Relaxed crystal structures

BaSc2ZrS6 (C2/m), relaxed in r2SCAN+rVV10:
{"group": "C2/m", "cell": {"a": 6.418, "b": 11.112, "c": 7.718, "beta": 105.86}, "sites": [["Ba", "2c", 0, 0, 0.5], ["Zr", "2b", 0, 0.5, 0], ["Sc", "4g", 0, 0.1665, 0], ["S", "4i", 0.2334, 0, 0.1935], ["S", "8j", 0.2288, 0.3337, 0.1935]]}

PbSc2ZrS6 (C2/m), relaxed in r2SCAN+rVV10:
{"group": "C2/m", "cell": {"a": 6.415, "b": 11.109, "c": 7.163, "beta": 107.17}, "sites": [["Pb", "2c", 0, 0, 0.5], ["Zr", "2b", 0, 0.5, 0], ["Sc", "4g", 0, 0.1659, 0], ["S", "4i", 0.2383, 0, 0.2101], ["S", "8j", 0.2352, 0.3342, 0.2102]]}

YbSc2ZrS6 (C2/m), relaxed in r2SCAN+rVV10:
{"group": "C2/m", "cell": {"a": 6.377, "b": 11.078, "c": 6.676, "beta": 108.44}, "sites": [["Yb", "2c", 0, 0, 0.5], ["Zr", "2b", 0, 0.5, 0], ["Sc", "4g", 0, 0.1672, 0], ["S", "4i", 0.2435, 0, 0.2293], ["S", "8j", 0.2428, 0.3344, 0.2296]]}

LiScHfZrS6 (C2), relaxed in r2SCAN+rVV10:
{"group": "C2", "cell": {"a": 6.346, "b": 11.003, "c": 6.43, "beta": 109.06}, "sites": [["Li", "2b", 0, 0, 0.5], ["Zr", "2a", 0, 0.4999, 0], ["Sc", "2a", 0, 0.1667, 0], ["Hf", "2a", 0, 0.8326, 0], ["S", "4c", 0.243, 0.9974, 0.2371], ["S", "4c", 0.2498, 0.3351, 0.2374], ["S", "4c", 0.2431, 0.667, 0.2371]]}

Ba4Sc7HfZr4AsS23 (P1), relaxed in r2SCAN+rVV10:
{"group": "P1", "cell": {"a": 12.837, "b": 12.84, "c": 7.765, "alpha": 98.11, "beta": 98.19, "gamma": 119.99}, "sites": [["Ba", "1a", 0, 0, 0.5], ["Ba", "1a", 0.5113, 0.0121, 0.4901], ["Ba", "1a", 0.0077, 0.5162, 0.4908], ["Ba", "1a", 0.4991, 0.5054, 0.4912], ["Zr", "1a", 0.2569, 0.2598, -0.0015], ["Zr", "1a", 0.7565, 0.2624, -0.012], ["Zr", "1a", 0.258, 0.7629, -0.0107], ["Zr", "1a", 0.7546, 0.7576, -0.0041], ["Hf", "1a", 0.9317, 0.0984, 0.0077], ["Sc", "1a", 0.4246, 0.0953, -0.0096], ["Sc", "1a", 0.4229, 0.5934, -0.0114], ["Sc", "1a", 0.9244, 0.5951, -0.0112], ["Sc", "1a", 0.0918, 0.4305, -0.0107], ["Sc", "1a", 0.5886, 0.4276, -0.0112], ["Sc", "1a", 0.0937, 0.9315, 0.0024], ["Sc", "1a", 0.5899, 0.9284, -0.0106], ["As", "1a", 0.1338, 0.1413, 0.2179], ["S", "1a", 0.6264, 0.13, 0.1827], ["S", "1a", 0.1252, 0.6297, 0.1823], ["S", "1a", 0.6244, 0.6291, 0.1881], ["S", "1a", 0.4606, 0.2956, 0.1837], ["S", "1a", 0.9563, 0.2964, 0.1853], ["S", "1a", 0.4565, 0.7947, 0.1814], ["S", "1a", 0.9546, 0.7909, 0.1863], ["S", "1a", 0.2904, 0.4648, 0.1816], ["S", "1a", 0.7897, 0.4601, 0.1807], ["S", "1a", 0.2934, 0.9608, 0.1861], ["S", "1a", 0.7896, 0.9621, 0.188], ["S", "1a", 0.3894, 0.3945, 0.7987], ["S", "1a", 0.8897, 0.3939, 0.7946], ["S", "1a", 0.3902, 0.8945, 0.795], ["S", "1a", 0.8904, 0.8985, 0.8109], ["S", "1a", 0.0546, 0.2253, 0.8028], ["S", "1a", 0.5587, 0.2292, 0.7953], ["S", "1a", 0.0591, 0.7322, 0.7994], ["S", "1a", 0.5606, 0.7305, 0.7987], ["S", "1a", 0.2249, 0.0629, 0.8028], ["S", "1a", 0.7299, 0.0641, 0.8019], ["S", "1a", 0.2243, 0.563, 0.7953], ["S", "1a", 0.725, 0.565, 0.797]]}

Ba4Sc7HfZr4SbS23 (P1), relaxed in r2SCAN+rVV10:
{"group": "P1", "cell": {"a": 12.865, "b": 12.863, "c": 7.824, "alpha": 98.5, "beta": 98.69, "gamma": 120.06}, "sites": [["Ba", "1a", 0, 0, 0.5], ["Ba", "1a", 0.5305, 0.0299, 0.4807], ["Ba", "1a", 0.0247, 0.5355, 0.481], ["Ba", "1a", 0.5079, 0.5146, 0.4804], ["Zr", "1a", 0.2758, 0.2789, -0.0153], ["Zr", "1a", 0.773, 0.279, -0.022], ["Zr", "1a", 0.2745, 0.7794, -0.021], ["Zr", "1a", 0.7693, 0.7725, -0.0089], ["Hf", "1a", 0.9471, 0.1166, 0.0073], ["Sc", "1a", 0.441, 0.1115, -0.0214], ["Sc", "1a", 0.4396, 0.6109, -0.0205], ["Sc", "1a", 0.9402, 0.6108, -0.0216], ["Sc", "1a", 0.1077, 0.4473, -0.0223], ["Sc", "1a", 0.6057, 0.4443, -0.0204], ["Sc", "1a", 0.1117, 0.9472, 0.0015], ["Sc", "1a", 0.6055, 0.9447, -0.0204], ["Sb", "1a", 0.1676, 0.1754, 0.2546], ["S", "1a", 0.6441, 0.1482, 0.1719], ["S", "1a", 0.1431, 0.6477, 0.1712], ["S", "1a", 0.642, 0.6469, 0.1828], ["S", "1a", 0.4807, 0.314, 0.1708], ["S", "1a", 0.9747, 0.318, 0.1765], ["S", "1a", 0.4744, 0.8131, 0.1707], ["S", "1a", 0.972, 0.8068, 0.1796], ["S", "1a", 0.3087, 0.4857, 0.1686], ["S", "1a", 0.8077, 0.4782, 0.1696], ["S", "1a", 0.3142, 0.9793, 0.1767], ["S", "1a", 0.8055, 0.9797, 0.182], ["S", "1a", 0.4053, 0.4108, 0.7911], ["S", "1a", 0.9038, 0.4085, 0.7829], ["S", "1a", 0.4047, 0.9091, 0.7834], ["S", "1a", 0.908, 0.9162, 0.8171], ["S", "1a", 0.0681, 0.2373, 0.7996], ["S", "1a", 0.5732, 0.2444, 0.785], ["S", "1a", 0.0737, 0.7486, 0.7927], ["S", "1a", 0.5763, 0.7454, 0.7904], ["S", "1a", 0.2366, 0.0767, 0.7983], ["S", "1a", 0.7463, 0.0792, 0.7964], ["S", "1a", 0.2391, 0.5781, 0.7848], ["S", "1a", 0.7394, 0.581, 0.7887]]}

Sr4Sc7HfZr4AsS23 (P1), relaxed in r2SCAN+rVV10:
{"group": "P1", "cell": {"a": 12.829, "b": 12.826, "c": 7.33, "alpha": 98.52, "beta": 98.61, "gamma": 120.02}, "sites": [["Sr", "1a", 0, 0, 0.5], ["Sr", "1a", 0.5094, 0.0097, 0.49], ["Sr", "1a", 0.006, 0.5133, 0.4907], ["Sr", "1a", 0.5012, 0.5064, 0.4904], ["Zr", "1a", 0.2555, 0.2578, -0.0026], ["Zr", "1a", 0.7553, 0.2603, -0.012], ["Zr", "1a", 0.2566, 0.7609, -0.0106], ["Zr", "1a", 0.7535, 0.7557, -0.0044], ["Hf", "1a", 0.9307, 0.0965, 0.0075], ["Sc", "1a", 0.4233, 0.0934, -0.0097], ["Sc", "1a", 0.4214, 0.5912, -0.0129], ["Sc", "1a", 0.9231, 0.5931, -0.0109], ["Sc", "1a", 0.0907, 0.4286, -0.0103], ["Sc", "1a", 0.5871, 0.4253, -0.0127], ["Sc", "1a", 0.0925, 0.9296, 0.0019], ["Sc", "1a", 0.5886, 0.9263, -0.0108], ["As", "1a", 0.1348, 0.1414, 0.2303], ["S", "1a", 0.6267, 0.1296, 0.1956], ["S", "1a", 0.1256, 0.6294, 0.1956], ["S", "1a", 0.6247, 0.6286, 0.1996], ["S", "1a", 0.461, 0.2961, 0.1956], ["S", "1a", 0.9572, 0.2963, 0.1981], ["S", "1a", 0.4572, 0.7948, 0.1938], ["S", "1a", 0.9552, 0.7915, 0.1987], ["S", "1a", 0.2918, 0.4647, 0.1938], ["S", "1a", 0.7906, 0.4601, 0.1933], ["S", "1a", 0.2942, 0.9609, 0.1987], ["S", "1a", 0.7907, 0.9618, 0.2001], ["S", "1a", 0.3868, 0.391, 0.784], ["S", "1a", 0.887, 0.3904, 0.7823], ["S", "1a", 0.3874, 0.8908, 0.7823], ["S", "1a", 0.887, 0.8944, 0.7966], ["S", "1a", 0.0512, 0.2214, 0.7892], ["S", "1a", 0.5555, 0.2247, 0.7822], ["S", "1a", 0.0559, 0.7276, 0.7867], ["S", "1a", 0.5573, 0.7263, 0.7855], ["S", "1a", 0.2214, 0.0586, 0.7892], ["S", "1a", 0.7261, 0.0601, 0.7891], ["S", "1a", 0.2205, 0.5591, 0.7824], ["S", "1a", 0.7218, 0.561, 0.7839]]}

Ca4Sc7HfZr4AsS23 (P1), relaxed in r2SCAN+rVV10:
{"group": "P1", "cell": {"a": 12.81, "b": 12.806, "c": 6.909, "alpha": 98.96, "beta": 99.04, "gamma": 120.04}, "sites": [["Ca", "1a", 0.995, 0.993, 0.508], ["Ca", "1a", 0.5022, 0.0006, 0.4982], ["Ca", "1a", -0.0005, 0.5037, 0.4994], ["Ca", "1a", 0.4969, 0.4993, 0.4986], ["Zr", "1a", 0.249, 0.2488, 0.0052], ["Zr", "1a", 0.749, 0.2513, -0.0034], ["Zr", "1a", 0.2503, 0.752, -0.0019], ["Zr", "1a", 0.7472, 0.747, 0.0039], ["Hf", "1a", 0.924, 0.0875, 0.0151], ["Sc", "1a", 0.4167, 0.0847, -0.0012], ["Sc", "1a", 0.4151, 0.5824, -0.0052], ["Sc", "1a", 0.9169, 0.5844, -0.0018], ["Sc", "1a", 0.0848, 0.4197, -0.001], ["Sc", "1a", 0.5809, 0.4164, -0.005], ["Sc", "1a", 0.0859, 0.9203, 0.0089], ["Sc", "1a", 0.5823, 0.9173, -0.0023], ["As", "1a", 0.1303, 0.1341, 0.2523], ["S", "1a", 0.6218, 0.1222, 0.2184], ["S", "1a", 0.1209, 0.6221, 0.2189], ["S", "1a", 0.6201, 0.6214, 0.2213], ["S", "1a", 0.4566, 0.2903, 0.218], ["S", "1a", 0.953, 0.2897, 0.2209], ["S", "1a", 0.4532, 0.7887, 0.2167], ["S", "1a", 0.9511, 0.7859, 0.2211], ["S", "1a", 0.2886, 0.4578, 0.2164], ["S", "1a", 0.7871, 0.4534, 0.2164], ["S", "1a", 0.2903, 0.9543, 0.2213], ["S", "1a", 0.7873, 0.9552, 0.2223], ["S", "1a", 0.3794, 0.381, 0.7772], ["S", "1a", 0.8794, 0.3802, 0.7774], ["S", "1a", 0.3795, 0.8805, 0.7769], ["S", "1a", 0.8786, 0.8835, 0.7892], ["S", "1a", 0.0426, 0.2102, 0.7828], ["S", "1a", 0.5471, 0.2129, 0.7765], ["S", "1a", 0.0474, 0.7153, 0.7808], ["S", "1a", 0.5487, 0.7148, 0.7796], ["S", "1a", 0.2124, 0.0474, 0.7827], ["S", "1a", 0.7165, 0.049, 0.7829], ["S", "1a", 0.2113, 0.548, 0.7769], ["S", "1a", 0.713, 0.5499, 0.7781]]}

Ca4Sc7HfZr4AsS23 (P1), relaxed in r2SCAN:
{"group": "P1", "cell": {"a": 12.865, "b": 12.858, "c": 6.952, "alpha": 98.31, "beta": 99, "gamma": 120.13}, "sites": [["Ca", "1a", 0.997, 0.993, 0.492], ["Ca", "1a", 0.4934, -0.0007, 0.4987], ["Ca", "1a", -0.0041, 0.4981, 0.4999], ["Ca", "1a", 0.4943, 0.4983, 0.4954], ["Zr", "1a", 0.2407, 0.2496, 0.9842], ["Zr", "1a", 0.7438, 0.2513, -0.001], ["Zr", "1a", 0.2455, 0.7498, 0.0001], ["Zr", "1a", 0.7431, 0.7475, -0.0026], ["Hf", "1a", 0.9148, 0.0857, 0.9873], ["Sc", "1a", 0.4118, 0.0848, 0.0014], ["Sc", "1a", 0.4118, 0.5835, -0.0021], ["Sc", "1a", 0.9119, 0.5825, -0.0025], ["Sc", "1a", 0.08, 0.4179, 0.0005], ["Sc", "1a", 0.5772, 0.4157, -0.0004], ["Sc", "1a", 0.0791, 0.9152, -0.0056], ["Sc", "1a", 0.5782, 0.9163, 0.0009], ["As", "1a", 0.0366, 0.2132, 0.7528], ["S", "1a", 0.6152, 0.1185, 0.2175], ["S", "1a", 0.1145, 0.6196, 0.2186], ["S", "1a", 0.6154, 0.6192, 0.2167], ["S", "1a", 0.446, 0.2864, 0.2139], ["S", "1a", 0.9456, 0.2821, 0.2141], ["S", "1a", 0.4474, 0.7869, 0.2183], ["S", "1a", 0.9465, 0.7848, 0.2112], ["S", "1a", 0.2832, 0.4509, 0.2138], ["S", "1a", 0.783, 0.4505, 0.2173], ["S", "1a", 0.2812, 0.9513, 0.2163], ["S", "1a", 0.785, 0.9524, 0.2111], ["S", "1a", 0.3784, 0.3834, 0.7786], ["S", "1a", 0.8745, 0.3815, 0.7821], ["S", "1a", 0.3769, 0.882, 0.7837], ["S", "1a", 0.8744, 0.881, 0.7776], ["S", "1a", 0.1108, 0.1169, 0.2091], ["S", "1a", 0.5437, 0.213, 0.7807], ["S", "1a", 0.0436, 0.7125, 0.7796], ["S", "1a", 0.5437, 0.7137, 0.7806], ["S", "1a", 0.2093, 0.0466, 0.7796], ["S", "1a", 0.708, 0.0482, 0.7822], ["S", "1a", 0.2099, 0.5516, 0.782], ["S", "1a", 0.708, 0.5488, 0.7811]]}
